Relaxed crystal structures

BaAg2O2 (I41/amd), relaxed in HSE06:
{"group": "I4_1/amd", "origin": 2, "cell": {"a": 5.93, "c": 10.725}, "sites": [["Ag", "8c", 0, 0, 0], ["Ba", "4b", 0, 0.25, 0.375], ["O", "8e", 0, 0.25, 0.1352]]}

Ba4Ta2O9 (P63/m), relaxed in HSE06:
{"group": "P6_3/m", "cell": {"a": 6.095, "c": 16.504}, "sites": [["Ba", "2a", 0, 0, 0.25], ["Ba", "2b", 0, 0, 0], ["Ba", "4f", "1/3", "2/3", 0.1345], ["Ta", "4f", "1/3", "2/3", 0.6594], ["O", "6h", 0.4707, 0.0482, 0.25], ["O", "12i", 0.1058, 0.3583, 0.6081]]}

Ba4Ta2O9 (P321), relaxed in HSE06:
{"group": "P321", "cell": {"a": 10.291, "c": 8.485}, "sites": [["Ba", "6g", 0.0167, 0.6717, 0.2576], ["Ba", "3f", 0.3158, 0, 0.5], ["Ba", "3e", 0.3377, 0, 0], ["Ta", "2d", "1/3", "2/3", 0.0746], ["Ta", "2d", "1/3", "2/3", 0.4307], ["Ta", "2c", 0, 0, 0.3235], ["O", "6g", 0.5075, 0.8213, 0.9767], ["O", "6g", 0.1712, 0.0093, 0.2274], ["O", "6g", 0.178, 0.5256, 0.2518], ["O", "6g", 0.1781, 0.6829, 0.5282], ["O", "3f", 0.8551, 0, 0.5]]}

BaGe2O5 (Cmce), relaxed in HSE06:
{"group": "Cmce", "cell": {"a": 5.534, "b": 9.867, "c": 14.423}, "sites": [["Ba", "8f", 0, 0.1617, 0.0821], ["Ge", "8f", 0, -0.0057, 0.3582], ["Ge", "8f", 0, 0.1734, 0.8176], ["O", "8e", 0.25, 0.2533, 0.25], ["O", "8f", 0, -0.0073, 0.2385], ["O", "8f", 0, 0.1658, 0.3976], ["O", "16g", 0.2439, 0.0917, 0.9053]]}

BaGe2O5 (Cmce), relaxed in HSEsol:
{"group": "Cmce", "cell": {"a": 5.491, "b": 9.781, "c": 14.189}, "sites": [["Ba", "8f", 0, 0.1627, 0.0814], ["Ge", "8f", 0, -0.0045, 0.3592], ["Ge", "8f", 0, 0.1723, 0.8185], ["O", "8e", 0.25, 0.254, 0.25], ["O", "8f", 0, -0.0055, 0.2382], ["O", "8f", 0, 0.1673, 0.3993], ["O", "16g", 0.2434, 0.091, 0.9066]]}

Ba3Sn2O7 (I4/mmm), relaxed in HSE06:
{"group": "I4/mmm", "cell": {"a": 4.141, "c": 21.493}, "sites": [["Ba", "2a", 0, 0, 0], ["Ba", "4e", 0, 0, 0.185], ["Sn", "4e", 0, 0, 0.4037], ["O", "2b", 0, 0, 0.5], ["O", "4e", 0, 0, 0.3084], ["O", "8g", 0, 0.5, 0.0952]]}

Ba2In2O5 (Ima2), relaxed in HSE06:
{"group": "Ima2", "cell": {"a": 16.616, "b": 6.145, "c": 5.979}, "sites": [["Ba", "8c", 0.1086, 0.0178, 0], ["In", "4a", 0, 0, 0.4945], ["In", "4b", 0.25, 0.5655, 0.028], ["O", "4b", 0.25, 0.6327, 0.3702], ["O", "8c", 0.0084, 0.7458, 0.248], ["O", "8c", 0.1378, 0.0557, 0.4722]]}

BaSnO3 (Pm-3m), relaxed in HSE06:
{"group": "Pm-3m", "cell": {"a": 4.122}, "sites": [["Ba", "1a", 0, 0, 0], ["Sn", "1b", 0.5, 0.5, 0.5], ["O", "3c", 0, 0.5, 0.5]]}
